Relaxed structures from a DFT study of the reaction GeH4(g) → GeH3* + H* (dissociative adsorption) at the two atoms of one dimer (bare Si and bare Si) on clean Si(001)-2×1, with one Sb atom in the nearest like top site that isn't bonded to the site

They can include metastable forms and reference structures, such as a clean host or a free molecule. Learned potentials proposed many of the starting structures, and made any amorphous part.

A slab (H32SbSi111, net moment 1 μB), relaxed in r2SCAN+rVV10 with the first 64 atoms held:
144
Lattice="15.3748 0 0 0 15.3748 0 0 0 27.5" pbc="T T F"
H 1.922 0.789 6
H 5.766 0.789 6
H 9.609 0.789 6
H 13.453 0.789 6
H 1.922 3.055 6
H 5.766 3.055 6
H 9.609 3.055 6
H 13.453 3.055 6
H 1.922 4.633 6
H 5.766 4.633 6
H 9.609 4.633 6
H 13.453 4.633 6
H 1.922 6.899 6
H 5.766 6.899 6
H 9.609 6.899 6
H 13.453 6.899 6
H 1.922 8.476 6
H 5.766 8.476 6
H 9.609 8.476 6
H 13.453 8.476 6
H 1.922 10.742 6
H 5.766 10.742 6
H 9.609 10.742 6
H 13.453 10.742 6
H 1.922 12.32 6
H 5.766 12.32 6
H 9.609 12.32 6
H 13.453 12.32 6
H 1.922 14.586 6
H 5.766 14.586 6
H 9.609 14.586 6
H 13.453 14.586 6
Si 1.922 1.922 6.968
Si 5.766 1.922 6.968
Si 9.609 1.922 6.968
Si 13.453 1.922 6.968
Si 1.922 5.766 6.968
Si 5.766 5.766 6.968
Si 9.609 5.766 6.968
Si 13.453 5.766 6.968
Si 1.922 9.609 6.968
Si 5.766 9.609 6.968
Si 9.609 9.609 6.968
Si 13.453 9.609 6.968
Si 1.922 13.453 6.968
Si 5.766 13.453 6.968
Si 9.609 13.453 6.968
Si 13.453 13.453 6.968
Si 0 1.922 8.327
Si 3.844 1.922 8.327
Si 7.687 1.922 8.327
Si 11.531 1.922 8.327
Si 0 5.766 8.327
Si 3.844 5.766 8.327
Si 7.687 5.766 8.327
Si 11.531 5.766 8.327
Si 0 9.609 8.327
Si 3.844 9.609 8.327
Si 7.687 9.609 8.327
Si 11.531 9.609 8.327
Si 0 13.453 8.327
Si 3.844 13.453 8.327
Si 7.687 13.453 8.327
Si 11.531 13.453 8.327
Si 7.674 -0.001 9.687
Si 11.586 0 9.689
Si 15.356 -0.001 9.684
Si 3.863 3.844 9.685
Si 7.633 3.844 9.683
Si 11.561 3.844 9.678
Si 15.314 3.844 9.682
Si 3.904 7.69 9.679
Si 7.674 7.688 9.687
Si 11.586 7.687 9.69
Si 15.356 7.689 9.684
Si 3.859 11.531 9.686
Si 7.621 11.531 9.68
Si 11.546 11.531 9.684
Si 15.31 11.531 9.681
Si 3.905 15.372 9.679
Si 1.952 0 10.939
Si 1.894 3.845 10.94
Si 9.597 3.843 10.93
Si 1.952 7.69 10.939
Si 1.888 11.532 10.94
Si 9.574 11.53 10.936
Si 9.633 0.005 10.964
Si 9.632 7.681 10.963
Si 13.479 -0.001 11.141
Si 5.744 3.843 11.137
Si 13.432 3.844 11.143
Si 5.791 7.696 11.132
Si 13.479 7.689 11.141
Si 5.736 11.531 11.142
Si 13.424 11.531 11.139
Si 5.792 15.365 11.133
Si 1.925 1.922 12.265
Si 9.644 1.944 12.27
Si 9.644 5.743 12.269
Si 1.925 5.768 12.265
Si 1.922 9.61 12.268
Si 9.605 9.616 12.274
Si 9.605 13.444 12.273
Si 1.922 13.454 12.267
Si 5.752 1.913 12.534
Si 13.456 1.918 12.548
Si 5.752 5.774 12.534
Si 13.456 5.769 12.548
Si 13.455 9.612 12.548
Si 13.455 13.45 12.548
Si 5.767 9.611 12.553
Si 5.767 13.45 12.553
Si 7.8 1.937 13.743
Si 7.799 5.751 13.742
Si 3.736 1.81 13.804
Si 11.426 1.849 13.792
Si 0.108 2.027 13.798
Si 0.109 5.659 13.798
Si 11.426 5.841 13.792
Si 3.736 5.878 13.803
Si 3.738 9.504 13.803
Si 11.427 9.519 13.803
Si 0.106 9.716 13.804
Si 7.79 9.746 13.815
Si 0.107 13.344 13.805
Si 7.791 13.315 13.814
Si 11.428 13.544 13.802
Si 3.737 13.56 13.802
Si 2.857 3.844 14.534
Si 0.993 7.687 14.535
Si 8.712 7.743 14.517
Si 2.852 11.531 14.537
Si 8.712 15.319 14.518
Si 0.993 15.373 14.535
Si 10.53 11.532 14.552
Si 10.919 3.845 14.904
Si 10.92 0.005 15.217
Si 10.921 7.684 15.22
Si 0.634 3.843 15.253
Si 3.216 7.691 15.264
Si 0.629 11.53 15.264
Si 8.306 11.531 15.296
Si 3.218 15.372 15.265
Sb 8.329 3.845 15.455

A slab (GeH36SbSi111, net moment 1 μB), relaxed in r2SCAN+rVV10 with the first 64 atoms held:
149
Lattice="15.3748 0 0 0 15.3748 0 0 0 27.5" pbc="T T F"
H 1.922 0.789 6
H 5.766 0.789 6
H 9.609 0.789 6
H 13.453 0.789 6
H 1.922 3.055 6
H 5.766 3.055 6
H 9.609 3.055 6
H 13.453 3.055 6
H 1.922 4.633 6
H 5.766 4.633 6
H 9.609 4.633 6
H 13.453 4.633 6
H 1.922 6.899 6
H 5.766 6.899 6
H 9.609 6.899 6
H 13.453 6.899 6
H 1.922 8.476 6
H 5.766 8.476 6
H 9.609 8.476 6
H 13.453 8.476 6
H 1.922 10.742 6
H 5.766 10.742 6
H 9.609 10.742 6
H 13.453 10.742 6
H 1.922 12.32 6
H 5.766 12.32 6
H 9.609 12.32 6
H 13.453 12.32 6
H 1.922 14.586 6
H 5.766 14.586 6
H 9.609 14.586 6
H 13.453 14.586 6
Si 1.922 1.922 6.968
Si 5.766 1.922 6.968
Si 9.609 1.922 6.968
Si 13.453 1.922 6.968
Si 1.922 5.766 6.968
Si 5.766 5.766 6.968
Si 9.609 5.766 6.968
Si 13.453 5.766 6.968
Si 1.922 9.609 6.968
Si 5.766 9.609 6.968
Si 9.609 9.609 6.968
Si 13.453 9.609 6.968
Si 1.922 13.453 6.968
Si 5.766 13.453 6.968
Si 9.609 13.453 6.968
Si 13.453 13.453 6.968
Si 0 1.922 8.327
Si 3.844 1.922 8.327
Si 7.687 1.922 8.327
Si 11.531 1.922 8.327
Si 0 5.766 8.327
Si 3.844 5.766 8.327
Si 7.687 5.766 8.327
Si 11.531 5.766 8.327
Si 0 9.609 8.327
Si 3.844 9.609 8.327
Si 7.687 9.609 8.327
Si 11.531 9.609 8.327
Si 0 13.453 8.327
Si 3.844 13.453 8.327
Si 7.687 13.453 8.327
Si 11.531 13.453 8.327
Si 7.674 -0.001 9.687
Si 11.583 0 9.69
Si 15.354 -0.001 9.685
Si 3.864 3.844 9.687
Si 7.636 3.845 9.685
Si 11.558 3.843 9.678
Si 15.313 3.844 9.683
Si 3.904 7.689 9.677
Si 7.673 7.688 9.684
Si 11.587 7.686 9.685
Si 15.354 7.688 9.684
Si 3.861 11.531 9.686
Si 7.625 11.53 9.683
Si 11.547 11.533 9.681
Si 15.31 11.531 9.681
Si 3.904 15.372 9.679
Si 1.951 -0.001 10.938
Si 1.893 3.844 10.943
Si 9.598 3.851 10.938
Si 1.951 7.688 10.935
Si 1.89 11.53 10.941
Si 9.582 11.534 10.939
Si 9.63 0.009 10.966
Si 9.633 7.684 10.953
Si 5.746 3.845 11.141
Si 13.428 3.843 11.142
Si 5.789 7.694 11.13
Si 13.477 7.688 11.138
Si 5.738 11.528 11.145
Si 13.422 11.531 11.137
Si 5.791 15.364 11.134
Si 13.476 15.373 11.142
Si 1.923 1.92 12.267
Si 9.642 1.948 12.273
Si 1.922 5.77 12.267
Si 9.648 5.755 12.267
Si 1.921 9.606 12.266
Si 9.616 9.617 12.26
Si 9.603 13.449 12.278
Si 1.92 13.453 12.267
Si 5.752 1.912 12.535
Si 13.449 1.918 12.549
Si 5.757 5.778 12.539
Si 13.438 5.768 12.544
Si 13.44 9.612 12.543
Si 13.45 13.448 12.549
Si 5.772 9.604 12.553
Si 5.767 13.448 12.556
Si 7.798 1.93 13.744
Si 7.816 5.763 13.733
Si 3.737 1.808 13.805
Si 11.421 1.852 13.8
Si 0.104 2.025 13.798
Si 0.093 5.652 13.789
Si 3.736 5.878 13.805
Si 11.417 5.863 13.799
Si 3.737 9.501 13.802
Si 11.422 9.486 13.808
Si 0.094 9.721 13.79
Si 7.821 9.712 13.776
Si 0.104 13.344 13.802
Si 7.788 13.305 13.823
Si 11.423 13.536 13.806
Si 3.736 13.56 13.803
Si 2.857 3.842 14.532
Si 0.956 7.686 14.52
Si 2.849 11.531 14.532
Si 10.535 11.508 14.538
Si 8.71 15.31 14.526
Si 0.989 15.373 14.538
Si 8.666 7.729 14.687
Si 10.92 3.857 14.907
Si 10.919 0.001 15.221
Si 0.633 3.844 15.249
Si 3.174 7.691 15.255
Si 10.973 7.678 15.299
Si 0.626 11.526 15.258
Si 8.309 11.496 15.27
Si 3.214 15.371 15.268
Sb 8.323 3.849 15.441
H 5.917 6.455 16.422
H 8.042 7.715 16.372
H 5.926 9.008 16.358
Ge 6.526 7.744 16.932
H 6.711 7.779 18.439

A slab (GeH36SbSi111, net moment 1 μB), relaxed in r2SCAN+rVV10 with the first 64 atoms held:
149
Lattice="15.3748 0 0 0 15.3748 0 0 0 27.5" pbc="T T F"
H 1.922 0.789 6
H 5.766 0.789 6
H 9.609 0.789 6
H 13.453 0.789 6
H 1.922 3.055 6
H 5.766 3.055 6
H 9.609 3.055 6
H 13.453 3.055 6
H 1.922 4.633 6
H 5.766 4.633 6
H 9.609 4.633 6
H 13.453 4.633 6
H 1.922 6.899 6
H 5.766 6.899 6
H 9.609 6.899 6
H 13.453 6.899 6
H 1.922 8.476 6
H 5.766 8.476 6
H 9.609 8.476 6
H 13.453 8.476 6
H 1.922 10.742 6
H 5.766 10.742 6
H 9.609 10.742 6
H 13.453 10.742 6
H 1.922 12.32 6
H 5.766 12.32 6
H 9.609 12.32 6
H 13.453 12.32 6
H 1.922 14.586 6
H 5.766 14.586 6
H 9.609 14.586 6
H 13.453 14.586 6
Si 1.922 1.922 6.968
Si 5.766 1.922 6.968
Si 9.609 1.922 6.968
Si 13.453 1.922 6.968
Si 1.922 5.766 6.968
Si 5.766 5.766 6.968
Si 9.609 5.766 6.968
Si 13.453 5.766 6.968
Si 1.922 9.609 6.968
Si 5.766 9.609 6.968
Si 9.609 9.609 6.968
Si 13.453 9.609 6.968
Si 1.922 13.453 6.968
Si 5.766 13.453 6.968
Si 9.609 13.453 6.968
Si 13.453 13.453 6.968
Si 0 1.922 8.327
Si 3.844 1.922 8.327
Si 7.687 1.922 8.327
Si 11.531 1.922 8.327
Si 0 5.766 8.327
Si 3.844 5.766 8.327
Si 7.687 5.766 8.327
Si 11.531 5.766 8.327
Si 0 9.609 8.327
Si 3.844 9.609 8.327
Si 7.687 9.609 8.327
Si 11.531 9.609 8.327
Si 0 13.453 8.327
Si 3.844 13.453 8.327
Si 7.687 13.453 8.327
Si 11.531 13.453 8.327
Si 7.674 -0.001 9.687
Si 11.584 0 9.69
Si 15.354 -0.001 9.685
Si 3.864 3.844 9.686
Si 7.638 3.844 9.685
Si 11.561 3.844 9.68
Si 15.313 3.844 9.683
Si 3.904 7.689 9.677
Si 7.674 7.688 9.684
Si 11.587 7.686 9.687
Si 15.355 7.688 9.684
Si 3.86 11.531 9.686
Si 7.625 11.53 9.682
Si 11.548 11.532 9.684
Si 15.31 11.531 9.681
Si 3.904 15.372 9.678
Si 1.95 -0.001 10.937
Si 1.894 3.843 10.941
Si 9.6 3.852 10.938
Si 1.952 7.687 10.937
Si 1.889 11.53 10.94
Si 9.581 11.533 10.94
Si 9.631 0.01 10.966
Si 9.633 7.682 10.955
Si 13.477 -0.001 11.143
Si 5.747 3.843 11.137
Si 13.431 3.845 11.146
Si 5.79 7.693 11.128
Si 13.479 7.687 11.139
Si 5.737 11.529 11.141
Si 13.425 11.529 11.14
Si 5.791 15.364 11.131
Si 1.923 1.92 12.266
Si 9.645 1.949 12.272
Si 1.923 5.767 12.266
Si 9.65 5.754 12.272
Si 1.922 9.607 12.266
Si 9.615 9.616 12.263
Si 9.603 13.45 12.277
Si 1.92 13.454 12.265
Si 5.752 1.911 12.531
Si 5.756 5.774 12.534
Si 5.769 9.606 12.548
Si 13.447 9.608 12.547
Si 13.452 13.449 12.548
Si 13.451 1.919 12.551
Si 13.445 5.771 12.551
Si 5.765 13.448 12.553
Si 7.798 1.928 13.739
Si 7.811 5.751 13.732
Si 3.737 1.809 13.802
Si 11.423 1.856 13.8
Si 0.106 2.028 13.8
Si 0.103 5.658 13.799
Si 3.739 5.877 13.8
Si 11.42 5.862 13.803
Si 3.74 9.5 13.8
Si 11.425 9.491 13.807
Si 0.103 9.71 13.799
Si 7.811 9.72 13.776
Si 0.105 13.345 13.802
Si 7.785 13.308 13.82
Si 11.426 13.538 13.804
Si 3.735 13.56 13.801
Si 0.99 -0.001 14.536
Si 2.859 3.844 14.531
Si 0.989 7.684 14.539
Si 2.852 11.529 14.531
Si 10.537 11.512 14.535
Si 8.709 15.311 14.524
Si 8.652 7.728 14.666
Si 10.922 3.857 14.916
Si 10.918 0.002 15.216
Si 0.637 3.844 15.254
Si 3.218 7.689 15.263
Si 10.954 7.683 15.285
Si 0.63 11.527 15.254
Si 8.309 11.501 15.266
Si 3.215 15.371 15.265
Sb 8.32 3.841 15.442
H 7.684 7.743 16.18
Ge 8.07 7.679 17.736
H 8.858 6.398 17.907
H 8.864 8.936 18.006
H 6.701 7.651 18.4
